Relaxed surfaces of ZnPSe3 (R-3)

Miller indices refer to the conventional cell with roughly a = 6.3 Å, c = 21.8 Å. A slab's termination, or an adsorbate's site, needn't be the most stable one. Unless it was free, the lattice is the bulk crystal's, which may come from another functional.

A (0001) slab (4 P, 12 Se and 4 Zn atoms), relaxed in r2SCAN:
20
Lattice="6.3085 0 0 -3.1543 5.4633 0 0 0 24.2532" pbc="T T F"
Se 1.036 1.818 6.973
Se -2.098 3.657 6.973
Se 1.062 5.452 6.973
P 3.154 1.821 7.543
Zn 0 3.642 8.639
Zn 0 0 8.653
P 3.154 1.821 9.764
Se -1.033 1.826 10.325
Se 2.089 3.656 10.325
Se -1.057 5.445 10.325
Se 1.057 1.84 13.929
Se -2.089 3.628 13.929
Se 1.033 5.459 13.929
P 0 0 14.489
Zn 3.154 1.821 15.6
Zn 0 3.642 15.614
P 0 0 16.71
Se 2.118 0.003 17.281
Se 5.247 1.833 17.281
Se 2.098 3.627 17.281

A (01-18) slab (10 P, 30 Se and 10 Zn atoms), relaxed in r2SCAN:
50
Lattice="6.3085 0 0 0 16.1468 0 0 0 27.9729" pbc="T T F"
Se 4.625 4.217 7.022
Se 1.445 2.397 7.371
P 3.438 2.766 8.138
Se 4.504 0.869 8.595
Zn 0.182 4.165 8.634
Se 1.087 15.332 9.337
Se 1.945 5.493 9.793
P 3.11 3.691 10.14
Se 4.238 13.657 10.118
Zn 6.186 1.54 10.353
P 0.05 13.91 10.639
Zn 3.188 15.997 10.734
Se 5.167 3.997 10.875
Se 1.099 12.004 10.928
Se 2.089 2.18 11.418
Se 4.224 10.383 11.694
Zn 3.169 12.75 12.433
Se 5.196 0.562 12.469
Se 1.035 8.727 12.465
P 0.027 14.831 12.664
P 3.156 8.962 12.981
Se 2.14 15.117 13.147
Se 4.208 7.056 13.243
Zn 0.019 11.073 13.209
Se 5.266 13.406 13.948
Se 1.042 5.457 14.025
Se 2.1 11.808 14.73
Se 4.169 3.747 14.826
Zn 6.289 7.79 14.764
P 3.152 9.902 14.992
P 6.282 4.033 15.309
Se 1.112 2.155 15.504
Zn 3.139 6.114 15.54
Se 5.273 10.137 15.508
Se 2.084 8.481 16.279
Se 4.219 0.537 16.555
Se 5.209 6.859 17.045
Se 1.141 14.867 17.098
Zn 3.121 2.866 17.238
P 6.259 4.954 17.334
Zn 0.122 1.177 17.62
P 3.199 15.172 17.833
Se 2.07 5.207 17.855
Se 4.363 13.37 18.179
Se 5.221 3.532 18.636
Zn 6.126 14.699 19.338
Se 1.804 1.848 19.378
P 2.87 16.098 19.835
Se 4.863 0.32 20.602
Se 1.683 14.646 20.951

A (10-17) slab (8 P, 24 Se and 8 Zn atoms), relaxed in r2SCAN:
40
Lattice="6.3085 0 0 -3.1543 14.5248 0 0 0 26.4954" pbc="T T F"
Se 1.701 8.983 7.023
Se -1.422 10.783 7.481
P 2.887 10.374 8.214
Zn -0.165 8.938 8.64
Se 1.834 12.253 8.76
Se -1.085 13.886 9.602
Se 4.366 7.558 9.715
P 3.206 9.342 10.164
Se 5.24 0.98 10.461
Zn 0.111 11.519 10.452
Se 1.149 9.019 10.887
P 3.119 0.716 10.971
Zn 3.123 13.131 10.978
Se 2.075 2.608 11.346
Se -2.073 10.778 11.521
Se 5.251 4.165 12.2
Se 1.104 12.34 12.644
Zn 0.009 1.779 12.813
P -0.015 14.218 12.946
Se 2.129 5.819 13.073
Se -2.129 13.921 13.422
P 0.015 5.522 13.55
Zn 3.145 3.436 13.682
Se -1.104 7.4 13.851
Se 4.212 1.05 14.295
Se 2.073 8.962 14.975
Se 1.079 2.607 15.15
P 0.035 4.5 15.525
Zn 3.185 6.609 15.517
Se -1.149 10.721 15.608
Se 4.223 4.235 16.035
Zn -0.111 8.221 16.043
P 3.103 10.398 16.331
Se 1.943 12.182 16.781
Se 1.085 5.854 16.894
Se 4.474 7.488 17.735
Zn 0.165 10.802 17.855
P 3.421 9.367 18.281
Se 1.422 8.957 19.015
Se -1.701 10.757 19.473

A (01-15) slab (8 P, 24 Se and 8 Zn atoms), relaxed in r2SCAN:
40
Lattice="6.3085 0 0 3.1543 11.462 0 0 0 28.7927" pbc="T T F"
Se 4.596 4.165 7.001
Se 1.413 2.452 7.725
P 3.41 2.971 8.39
Zn 6.462 4.448 8.592
Se 4.473 1.202 9.22
Se 1.923 5.98 9.459
P 3.087 4.284 10.163
Se 4.218 11.161 10.287
Zn 6.173 2.205 10.79
Se 5.144 4.726 10.821
Se 7.365 9.687 11.393
Zn 3.165 0.647 11.526
Se 2.064 3.063 11.72
P 3.179 10.031 11.851
Se 4.231 8.223 12.518
Se 5.18 1.688 13.07
Se 7.369 6.81 13.598
P 3.158 11.347 13.645
Zn 6.302 9.266 13.844
Se 2.118 0.264 14.059
Se 4.191 5.3 14.734
Zn 3.161 7.759 14.949
P 6.305 5.679 15.147
Se 8.402 10.216 15.195
Se 1.128 3.876 15.723
Se 5.232 8.802 16.275
P 6.284 6.994 16.942
Se 4.245 2.5 17.072
Zn 3.144 4.917 17.267
Se 2.097 7.339 17.4
Se 1.164 0.838 17.971
Zn 6.444 3.358 18.003
Se 5.244 5.864 18.506
P 3.222 1.28 18.63
Se 7.54 11.046 19.333
Se 1.835 4.361 19.573
Zn 6.155 1.115 20.201
P 2.898 2.592 20.403
Se 4.896 3.111 21.068
Se 1.712 1.398 21.792
